Relaxed structures from a DFT study of a Si dangling bond (backed by two C and one N) near the interface of nitrided SiO2 on 4H-SiC(11-20)

They can include metastable forms and reference structures, such as a clean host or a free molecule. Learned potentials proposed many of the starting structures, and made any amorphous part.

A reaction's end (C68FH5N12O60Si107), relaxed in r2SCAN:
253
Lattice="10.6618 0 0 0 10.0772 0 0.2082 1.0451 27.3764" pbc="T T T"
Si 2.635 0.177 0.612
C 2.698 2.136 0.582
Si 8.015 0.382 0.736
Si 0.934 2.889 0.656
Si 9.962 5.407 0.68
Si 6.193 7.815 0.711
C 6.3 9.689 0.711
Si 6.228 2.856 0.802
Si 4.575 5.289 0.787
Si 0.94 7.853 0.773
N 0.877 4.65 0.869
N 6.194 4.605 0.916
N 4.618 7.041 0.915
N 10.016 7.152 0.915
N 1.004 9.615 0.859
N 7.842 2.141 0.953
C 8.93 4.673 2.122
C 3.616 9.664 2.142
Si 0.074 0.242 2.181
Si 5.372 0.265 2.212
C 0.03 2.132 2.152
Si 3.57 2.749 2.217
Si 8.91 2.784 2.215
C 3.576 4.646 2.234
Si 1.817 5.279 2.217
Si 7.157 5.286 2.205
C 1.874 7.16 2.226
C 7.202 7.173 2.156
Si 3.644 7.758 2.218
Si 8.979 7.801 2.192
C 8.961 9.7 2.166
C 5.337 2.147 2.27
Si 2.716 0.223 3.723
Si 8.065 0.25 3.745
C 2.686 2.122 3.742
Si 0.913 2.757 3.738
Si 9.818 5.288 3.733
Si 6.296 7.801 3.739
C 0.935 9.691 3.75
C 6.284 9.693 3.738
C 8.055 2.154 3.771
Si 6.263 2.772 3.781
C 0.93 4.65 3.759
C 6.282 4.664 3.77
Si 4.491 5.278 3.772
C 4.515 7.179 3.775
C 9.827 7.187 3.76
Si 0.955 7.798 3.761
Si 0.057 0.243 5.292
Si 5.39 0.242 5.282
C 0.044 2.137 5.288
C 5.375 2.138 5.303
Si 3.594 2.755 5.287
Si 8.934 2.766 5.305
C 3.6 4.645 5.3
C 8.935 4.655 5.281
Si 1.823 5.277 5.295
Si 7.16 5.287 5.3
C 1.838 7.175 5.295
C 7.172 7.181 5.283
Si 3.617 7.8 5.299
Si 8.946 7.803 5.295
C 3.61 9.689 5.274
C 8.942 9.692 5.286
C 2.711 2.137 6.83
C 8.043 2.141 6.84
Si 0.936 2.761 6.828
Si 6.266 2.765 6.835
C 0.938 4.649 6.832
C 6.271 4.654 6.835
Si 4.493 5.281 6.834
Si 9.827 5.284 6.824
C 4.501 7.177 6.836
C 9.833 7.178 6.829
Si 0.948 7.801 6.829
Si 6.277 7.803 6.821
C 0.944 9.689 6.834
C 6.274 9.691 6.82
Si 2.719 10.32 6.823
Si 8.051 10.323 6.827
C 5.376 2.141 8.364
C 10.71 2.136 8.367
Si 3.6 2.763 8.373
Si 8.933 2.762 8.377
C 3.603 4.652 8.369
C 8.936 4.651 8.364
Si 1.827 5.282 8.367
Si 7.162 5.286 8.367
C 1.837 7.176 8.36
C 7.169 7.178 8.353
Si 3.612 7.803 8.371
Si 8.944 7.801 8.363
C 3.607 9.692 8.365
C 8.941 9.69 8.365
Si 5.384 10.324 8.356
Si 10.717 10.32 8.378
C 2.708 2.138 9.918
C 8.04 2.139 9.917
Si 0.929 2.757 9.909
Si 6.263 2.767 9.898
C 0.936 4.646 9.902
C 6.271 4.655 9.903
Si 4.496 5.285 9.902
Si 9.822 5.278 9.905
C 4.508 7.182 9.909
C 9.838 7.174 9.894
Si 0.954 7.798 9.897
Si 6.285 7.804 9.89
C 0.945 9.687 9.927
C 6.276 9.692 9.884
Si 2.72 10.32 9.914
Si 8.053 10.322 9.905
C 10.701 2.132 11.445
C 5.379 2.151 11.428
C 8.922 4.644 11.449
C 3.617 4.66 11.438
Si 1.831 5.271 11.432
Si 7.15 5.289 11.441
C 1.848 7.178 11.418
C 7.177 7.186 11.419
Si 8.963 7.803 11.43
C 8.938 9.694 11.446
Si 5.396 10.327 11.415
Si 8.917 2.749 11.468
Si 3.59 2.768 11.459
Si 3.629 7.803 11.453
C 3.609 9.699 11.458
Si 10.715 10.312 11.479
C 2.663 2.148 13.037
C 8.016 2.128 13.046
Si 0.888 2.725 13.013
Si 6.248 2.774 12.985
C 0.929 4.629 12.977
C 6.265 4.664 13.017
Si 4.481 5.294 12.999
Si 9.842 5.286 12.96
C 4.552 7.176 13.018
C 9.887 7.174 12.961
Si 0.994 7.792 12.976
Si 6.318 7.801 12.978
C 6.29 9.696 12.95
Si 2.702 10.34 13.006
Si 8.067 10.301 13.015
C 0.948 9.68 13.078
N 2.013 7.109 14.241
N 10.573 2.008 14.327
N 5.219 2.145 14.262
N 3.492 4.629 14.311
N 7.322 7.142 14.278
Si 1.883 5.374 14.41
Si 8.936 7.819 14.442
N 9.009 9.582 14.351
Si 5.341 10.458 14.368
Si 8.989 2.768 14.541
Si 3.636 2.877 14.466
C 8.996 4.67 14.544
Si 7.239 5.383 14.466
Si 3.588 7.825 14.482
C 3.645 9.69 14.483
Si 10.598 10.332 14.564
H 3.137 10.047 15.39
O 6.345 10.1 15.569
O 0.922 5.154 15.727
H 8.41 2.275 15.81
O 6.451 4.931 15.802
O 9.644 7.108 15.751
Si 9.982 5.497 15.912
O 4.183 7.324 15.909
O 3.116 2.526 15.985
O 0.45 9.896 16.075
O 4.141 4.678 17.122
Si 6.406 10.005 17.15
Si 5.725 5.043 17.224
Si 3.319 3.316 17.404
O 9.548 5.03 17.398
Si 4.639 7.594 17.434
O 7.794 9.326 17.55
O 5.152 9.113 17.632
O 6.424 1.406 17.748
Si 0.542 9.973 17.708
O 5.833 6.555 17.77
O 0.386 1.443 18.118
O 1.895 3.574 18.093
O 6.393 3.986 18.237
O 1.976 9.456 18.252
O 4.209 2.475 18.474
O 3.421 7.341 18.465
O 10.094 9.135 18.558
Si 5.815 2.547 18.686
Si 0.942 2.649 19.02
Si 9.877 5.004 18.978
Si 8.534 9.267 18.979
O 0.434 6.03 19.308
Si 2.748 8.523 19.336
O 10.319 3.524 19.452
O 7.893 8.005 19.751
O 8.603 5.47 19.864
O 8.247 10.573 19.902
O 3.95 9.308 20.073
O 6.267 2.304 20.198
O 1.804 2.131 20.283
O 1.756 7.941 20.476
Si 0.657 6.794 20.725
Si 8.415 6.838 20.727
Si 7.201 1.201 20.926
O 9.879 7.367 21.217
Si 4.566 9.773 21.489
O 6.152 10.149 21.464
Si 2.341 1.817 21.76
O 3.737 1.026 21.854
O 1.089 5.752 21.893
O 8.085 2.002 22.018
O 7.409 6.59 21.952
O 1.163 0.963 22.492
O 2.638 3.154 22.632
O 9.694 4.207 22.559
O 4.312 8.58 22.552
Si 8.402 3.278 22.971
O 7.062 4.206 23.01
Si 0.204 5.199 23.138
Si 6.861 5.8 23.27
O 5.324 6.304 23.558
Si 4.968 7.88 23.85
O 10.235 6.423 23.959
O 6.41 8.564 24.043
Si 1.074 10.804 24.091
Si 2.296 3.387 24.197
O 1.182 4.537 24.232
O 8.846 2.659 24.391
O 2.044 9.594 24.493
O 7.727 6.144 24.583
O 10.232 10.551 24.555
O 1.639 2.054 24.834
O 7.595 10.537 25.015
O 3.574 3.753 25.103
Si 9.146 6.718 25.094
O 8.922 8.315 25.085
Si 8.98 1.272 25.173
O 4.065 8.203 25.174
Si 7.444 8.945 25.195
Si 2.907 9.167 25.786
F 7.959 4.236 26.089
Si 4.008 3.994 26.635
O 9.61 6.194 26.556
O 6.898 8.412 26.617
O 3.419 10.494 26.641
O 9.163 1.383 26.777
H 0.387 3.632 26.801
H 8.357 3.793 26.838
O 1.894 8.39 26.789
O 5.534 3.439 26.884
O 4.097 5.622 26.859
H 5.974 11.085 27.195

A reaction's end (C68FH5N12O60Si107), relaxed in r2SCAN:
253
Lattice="10.6618 0 0 0 10.0772 0 0.2082 1.0451 27.3764" pbc="T T T"
C 2.7 2.134 0.538
Si 2.626 0.155 0.619
Si 7.996 0.391 0.723
Si 0.96 2.908 0.683
Si 9.94 5.388 0.693
Si 6.201 7.819 0.712
C 6.285 9.688 0.718
Si 6.262 2.849 0.781
Si 4.586 5.285 0.783
Si 0.942 7.815 0.814
N 7.847 2.142 0.911
N 0.876 4.65 0.881
N 6.209 4.602 0.901
N 4.628 7.036 0.911
N 10.012 7.131 0.927
N 1.03 9.554 0.963
C 0.042 2.124 2.135
C 8.93 4.661 2.132
C 3.619 9.657 2.142
Si 0.07 0.227 2.212
Si 5.37 0.262 2.213
C 5.341 2.144 2.246
Si 3.579 2.744 2.201
Si 8.905 2.771 2.177
C 3.583 4.637 2.227
Si 1.824 5.271 2.231
Si 7.161 5.282 2.203
C 7.203 7.169 2.158
Si 3.651 7.749 2.219
Si 8.977 7.798 2.195
C 8.955 9.7 2.161
C 1.885 7.138 2.251
Si 2.714 0.215 3.725
Si 8.064 0.247 3.742
C 2.691 2.115 3.729
Si 0.916 2.75 3.737
Si 9.818 5.28 3.736
Si 6.298 7.797 3.741
C 6.283 9.689 3.739
C 8.06 2.149 3.755
Si 6.266 2.766 3.767
C 0.932 4.64 3.765
C 6.283 4.659 3.766
Si 4.494 5.271 3.771
C 4.519 7.173 3.776
C 9.829 7.182 3.763
Si 0.957 7.791 3.776
C 0.933 9.685 3.776
Si 0.056 0.237 5.307
Si 5.392 0.237 5.282
C 0.045 2.131 5.286
C 5.379 2.133 5.294
Si 3.598 2.749 5.281
Si 8.934 2.76 5.297
C 3.602 4.639 5.298
C 8.936 4.649 5.283
Si 1.824 5.271 5.3
Si 7.162 5.282 5.298
C 1.841 7.167 5.305
C 7.173 7.176 5.285
Si 3.619 7.795 5.301
Si 8.947 7.799 5.298
C 3.612 9.684 5.276
C 8.941 9.688 5.288
C 2.713 2.132 6.826
C 8.045 2.136 6.836
Si 0.937 2.756 6.827
Si 6.267 2.76 6.83
C 0.939 4.644 6.836
C 6.272 4.649 6.834
Si 4.494 5.276 6.834
Si 9.828 5.279 6.827
C 4.502 7.172 6.838
C 9.834 7.173 6.832
Si 0.949 7.796 6.836
Si 6.278 7.798 6.822
C 0.944 9.684 6.845
C 6.274 9.686 6.822
Si 2.719 10.315 6.825
Si 8.051 10.319 6.828
C 5.378 2.137 8.362
C 10.711 2.132 8.368
Si 3.602 2.758 8.371
Si 8.934 2.758 8.376
C 3.604 4.647 8.37
C 8.937 4.646 8.366
Si 1.828 5.277 8.37
Si 7.162 5.281 8.368
C 1.838 7.171 8.366
C 7.169 7.174 8.355
Si 3.613 7.798 8.373
Si 8.945 7.797 8.365
C 3.608 9.688 8.368
C 8.942 9.686 8.367
Si 5.385 10.32 8.357
Si 10.718 10.316 8.384
C 2.71 2.135 9.918
C 8.041 2.135 9.917
Si 0.93 2.753 9.911
Si 6.264 2.763 9.897
C 0.937 4.642 9.905
C 6.272 4.652 9.904
Si 4.497 5.281 9.904
Si 9.822 5.274 9.907
C 4.509 7.178 9.911
C 9.838 7.17 9.897
Si 0.955 7.794 9.901
Si 6.286 7.801 9.892
C 0.946 9.684 9.932
C 6.277 9.689 9.887
Si 2.722 10.316 9.916
Si 8.054 10.318 9.907
C 5.381 2.148 11.428
C 10.703 2.129 11.448
C 3.618 4.657 11.441
Si 1.832 5.268 11.436
Si 7.15 5.287 11.444
C 1.849 7.174 11.423
C 7.178 7.183 11.421
Si 8.965 7.8 11.432
C 8.94 9.692 11.448
Si 5.398 10.324 11.418
Si 8.919 2.747 11.469
Si 3.592 2.765 11.461
C 8.923 4.641 11.452
Si 3.63 7.8 11.454
C 3.611 9.696 11.461
Si 10.717 10.309 11.483
C 2.665 2.145 13.042
C 8.019 2.127 13.046
Si 0.89 2.723 13.017
Si 6.251 2.772 12.985
C 0.93 4.626 12.982
C 6.265 4.662 13.022
Si 4.48 5.291 13.002
Si 9.843 5.284 12.964
C 4.553 7.173 13.018
C 9.888 7.171 12.964
Si 0.995 7.789 12.979
Si 6.319 7.799 12.979
C 6.292 9.693 12.955
Si 2.705 10.338 13.011
Si 8.069 10.3 13.016
C 0.951 9.678 13.082
N 2.014 7.107 14.245
N 10.574 2.005 14.33
N 5.224 2.143 14.259
N 3.49 4.627 14.316
N 7.322 7.14 14.279
Si 1.88 5.372 14.417
Si 8.935 7.819 14.443
N 9.01 9.581 14.353
Si 5.347 10.457 14.374
Si 8.99 2.766 14.544
Si 3.643 2.874 14.47
C 8.996 4.67 14.55
Si 7.24 5.381 14.47
Si 3.59 7.823 14.482
C 3.65 9.688 14.487
Si 10.6 10.329 14.567
H 3.141 10.043 15.393
O 6.352 10.116 15.581
O 0.913 5.158 15.733
H 8.41 2.271 15.811
O 6.465 4.934 15.817
O 9.641 7.113 15.754
Si 9.974 5.502 15.922
O 4.192 7.319 15.904
O 3.147 2.518 15.996
O 0.45 9.888 16.077
O 4.154 4.688 17.121
Si 5.736 5.053 17.236
Si 6.396 10.022 17.163
Si 3.33 3.33 17.407
O 9.524 5.055 17.412
Si 4.636 7.599 17.431
O 5.141 9.121 17.624
O 7.783 9.355 17.584
Si 0.532 9.986 17.71
O 6.399 1.421 17.768
O 5.834 6.568 17.779
O 1.885 3.599 18.046
O 0.363 1.465 18.085
O 6.4 4.003 18.261
O 1.961 9.472 18.271
O 3.407 7.348 18.448
O 4.209 2.515 18.509
O 10.088 9.153 18.57
Si 5.817 2.567 18.718
Si 0.937 2.673 18.976
Si 9.864 5.034 18.992
Si 8.533 9.292 19.007
O 0.413 6.073 19.301
Si 2.741 8.524 19.336
O 10.329 3.553 19.447
O 7.884 8.03 19.779
O 8.611 5.498 19.919
O 8.277 10.6 19.941
O 3.957 9.303 20.058
O 1.842 2.138 20.195
O 6.292 2.315 20.224
O 1.775 7.929 20.492
Si 0.643 6.812 20.729
Si 8.421 6.881 20.768
Si 7.211 1.204 20.963
O 9.886 7.427 21.231
Si 4.58 9.779 21.465
O 6.171 10.124 21.452
Si 2.4 1.853 21.668
O 3.797 1.066 21.799
O 1.016 5.727 21.875
O 7.447 6.66 22.03
O 8.045 1.979 22.118
O 1.231 0.953 22.365
O 2.724 3.241 22.462
O 4.292 8.604 22.538
O 9.674 4.118 22.638
O 6.988 4.247 22.909
Si 8.306 3.3 23.03
Si 0.188 5.144 23.145
Si 6.825 5.819 23.284
O 5.282 6.314 23.55
Si 4.913 7.889 23.844
Si 2.439 3.433 24.047
O 10.203 6.332 24.004
Si 1.064 10.861 23.966
O 6.368 8.52 24.075
O 1.259 4.509 24.161
O 10.16 10.873 24.328
O 1.825 9.559 24.525
O 1.907 2.02 24.579
O 8.524 2.831 24.573
O 7.686 5.996 24.656
O 7.581 10.521 24.899
O 3.664 3.812 25.025
O 8.896 8.265 25.011
Si 8.884 1.363 25.138
Si 9.098 6.662 25.112
O 3.963 8.231 25.125
Si 7.443 8.947 25.171
Si 2.796 9.172 25.76
H 0.815 1.786 26.155
H 0.568 1.223 26.546
Si 4.043 4.006 26.584
O 9.508 6.162 26.596
O 6.94 8.442 26.62
O 3.343 10.487 26.615
O 9.079 1.261 26.74
F 0.311 3.732 26.735
O 5.587 3.475 26.83
O 4.107 5.628 26.848
O 1.867 8.363 26.813
H 5.956 11.079 27.201

A reaction's end (C68FH3N12O60Si107), relaxed in r2SCAN:
251
Lattice="10.6618 0 0 0 10.0772 0 0.2082 1.0451 27.3764" pbc="T T T"
Si 2.628 0.17 0.595
C 2.713 2.138 0.557
Si 8.01 0.4 0.726
Si 0.964 2.888 0.678
Si 9.944 5.388 0.68
Si 6.198 7.82 0.708
C 6.296 9.692 0.703
Si 6.264 2.855 0.781
Si 4.587 5.291 0.777
Si 0.933 7.843 0.772
N 7.848 2.151 0.91
N 0.873 4.636 0.856
N 6.209 4.608 0.897
N 4.624 7.042 0.905
N 10.009 7.136 0.904
N 1.001 9.605 0.852
C 0.041 2.131 2.134
C 8.931 4.67 2.124
C 3.613 9.663 2.127
Si 0.072 0.239 2.171
Si 5.371 0.266 2.2
C 5.343 2.15 2.245
Si 3.582 2.75 2.204
Si 8.906 2.78 2.173
C 3.581 4.646 2.22
Si 1.819 5.278 2.206
Si 7.162 5.288 2.197
C 1.872 7.156 2.221
C 7.202 7.175 2.152
Si 3.644 7.757 2.207
Si 8.977 7.802 2.182
C 8.959 9.704 2.158
Si 2.716 0.222 3.711
Si 8.066 0.251 3.735
C 2.691 2.122 3.728
C 8.062 2.154 3.75
Si 0.917 2.757 3.729
C 0.932 4.649 3.749
Si 9.818 5.286 3.727
Si 6.296 7.802 3.732
C 0.935 9.69 3.741
C 6.283 9.695 3.728
Si 6.268 2.77 3.763
C 6.282 4.664 3.759
Si 4.492 5.279 3.763
C 4.514 7.179 3.766
C 9.828 7.187 3.751
Si 0.955 7.797 3.756
Si 0.057 0.242 5.284
Si 5.392 0.242 5.273
C 0.047 2.136 5.278
C 5.379 2.138 5.289
Si 3.598 2.755 5.277
Si 8.935 2.765 5.29
C 3.602 4.644 5.291
C 8.936 4.654 5.274
Si 1.824 5.277 5.287
Si 7.161 5.287 5.291
C 1.839 7.174 5.289
C 7.172 7.181 5.276
Si 3.618 7.8 5.291
Si 8.947 7.804 5.287
C 3.611 9.69 5.265
C 8.942 9.692 5.279
C 2.714 2.137 6.821
C 8.046 2.141 6.829
Si 0.938 2.76 6.819
Si 6.268 2.764 6.825
C 0.939 4.649 6.825
C 6.272 4.654 6.827
Si 4.494 5.28 6.827
Si 9.827 5.284 6.818
C 4.501 7.177 6.829
C 9.834 7.178 6.822
Si 0.948 7.8 6.823
Si 6.278 7.803 6.814
C 0.945 9.689 6.828
C 6.275 9.691 6.813
Si 2.72 10.32 6.815
Si 8.052 10.323 6.82
C 7.169 7.178 8.348
C 5.379 2.14 8.356
C 10.712 2.136 8.36
Si 3.602 2.762 8.366
Si 8.935 2.761 8.369
C 3.604 4.651 8.363
C 8.937 4.65 8.359
Si 1.828 5.281 8.361
Si 7.162 5.285 8.361
C 1.837 7.176 8.355
Si 3.613 7.802 8.365
Si 8.945 7.801 8.357
C 3.608 9.692 8.36
C 8.942 9.69 8.359
Si 5.386 10.323 8.35
Si 10.719 10.32 8.372
C 2.711 2.138 9.913
C 8.042 2.139 9.911
Si 0.931 2.756 9.905
Si 6.265 2.766 9.892
C 0.937 4.646 9.898
C 6.272 4.655 9.898
Si 4.497 5.284 9.898
Si 9.822 5.277 9.9
C 4.509 7.181 9.904
C 9.838 7.173 9.889
Si 0.955 7.797 9.893
Si 6.286 7.804 9.886
C 0.946 9.687 9.923
C 6.277 9.692 9.881
Si 2.722 10.319 9.909
Si 8.055 10.321 9.9
C 10.704 2.131 11.442
C 5.381 2.151 11.424
C 8.923 4.643 11.446
C 3.618 4.659 11.435
Si 1.832 5.27 11.43
Si 7.15 5.289 11.438
C 1.849 7.177 11.415
C 7.177 7.185 11.415
Si 3.63 7.802 11.448
Si 8.965 7.802 11.426
C 8.94 9.694 11.442
Si 5.398 10.326 11.414
Si 8.919 2.749 11.463
Si 3.592 2.767 11.457
C 3.611 9.699 11.456
Si 10.717 10.311 11.477
C 2.666 2.147 13.04
C 8.019 2.128 13.042
Si 0.89 2.724 13.012
Si 6.25 2.774 12.981
C 0.93 4.628 12.977
C 6.265 4.663 13.017
Si 4.48 5.292 12.998
Si 9.843 5.285 12.959
C 4.553 7.175 13.013
C 9.888 7.173 12.958
Si 0.995 7.791 12.973
Si 6.319 7.8 12.975
C 6.293 9.695 12.952
Si 2.706 10.339 13.006
Si 8.07 10.301 13.012
C 0.951 9.679 13.078
N 2.014 7.108 14.239
N 10.574 2.007 14.326
N 5.224 2.145 14.258
N 3.491 4.628 14.313
N 7.322 7.141 14.275
N 9.01 9.582 14.349
Si 1.88 5.373 14.412
Si 8.936 7.819 14.438
Si 5.348 10.458 14.373
Si 8.99 2.768 14.539
Si 3.642 2.875 14.471
C 8.996 4.67 14.545
Si 7.239 5.381 14.466
Si 3.59 7.823 14.478
C 3.651 9.688 14.483
Si 10.599 10.331 14.566
H 3.141 10.043 15.389
O 6.351 10.117 15.582
O 0.916 5.156 15.73
O 9.642 7.112 15.748
H 8.41 2.273 15.806
O 6.461 4.93 15.81
Si 9.976 5.501 15.917
O 4.189 7.315 15.9
O 3.142 2.52 15.998
O 0.444 9.896 16.081
O 4.152 4.679 17.127
Si 5.736 5.046 17.232
Si 6.395 10.013 17.164
Si 3.331 3.319 17.416
O 9.529 5.051 17.406
Si 4.635 7.591 17.426
O 5.136 9.115 17.62
O 7.776 9.335 17.587
Si 0.531 9.975 17.716
O 6.408 1.408 17.777
O 5.835 6.561 17.772
O 0.378 1.448 18.118
O 1.895 3.578 18.079
O 6.403 3.994 18.253
O 1.959 9.45 18.27
O 3.411 7.334 18.448
O 4.215 2.5 18.511
O 10.082 9.143 18.57
Si 5.824 2.56 18.718
Si 0.937 2.661 19.01
Si 9.865 5.023 18.987
Si 8.527 9.279 19.01
O 0.421 6.053 19.302
Si 2.744 8.507 19.336
O 10.318 3.541 19.446
O 7.883 8.02 19.791
O 8.61 5.49 19.909
O 8.268 10.587 19.942
O 3.956 9.292 20.058
O 6.301 2.321 20.227
O 1.808 2.146 20.265
O 1.78 7.912 20.494
Si 0.651 6.791 20.731
Si 8.426 6.865 20.769
Si 7.207 1.198 20.965
O 9.893 7.407 21.228
Si 4.566 9.767 21.471
O 6.152 10.134 21.456
Si 2.357 1.826 21.736
O 3.751 1.031 21.821
O 1.027 5.707 21.879
O 7.458 6.63 22.032
O 8.055 1.958 22.122
O 1.186 0.96 22.461
O 4.301 8.581 22.538
O 2.668 3.162 22.602
O 9.685 4.107 22.638
O 7.004 4.218 22.932
Si 8.326 3.275 23.036
Si 0.186 5.147 23.151
Si 6.838 5.794 23.29
O 5.302 6.302 23.556
Si 4.939 7.879 23.842
O 10.184 6.353 23.971
O 6.391 8.53 24.058
Si 1.036 10.84 24.059
Si 2.337 3.389 24.172
O 1.228 4.542 24.212
O 10.149 10.742 24.437
O 1.903 9.571 24.521
O 8.577 2.794 24.57
O 7.69 5.983 24.665
O 1.699 2.043 24.793
O 8.891 8.259 25.03
O 7.569 10.525 24.992
O 3.616 3.755 25.077
Si 9.099 6.659 25.107
O 4.008 8.218 25.137
Si 8.9 1.341 25.191
Si 7.438 8.939 25.188
Si 2.847 9.167 25.767
Si 4.042 4.001 26.611
O 9.528 6.141 26.58
O 6.919 8.409 26.621
O 3.388 10.488 26.613
F 0.352 3.589 26.737
O 9.156 1.296 26.78
O 5.59 3.477 26.832
O 4.11 5.628 26.844
O 1.888 8.364 26.798
H 5.968 11.083 27.187
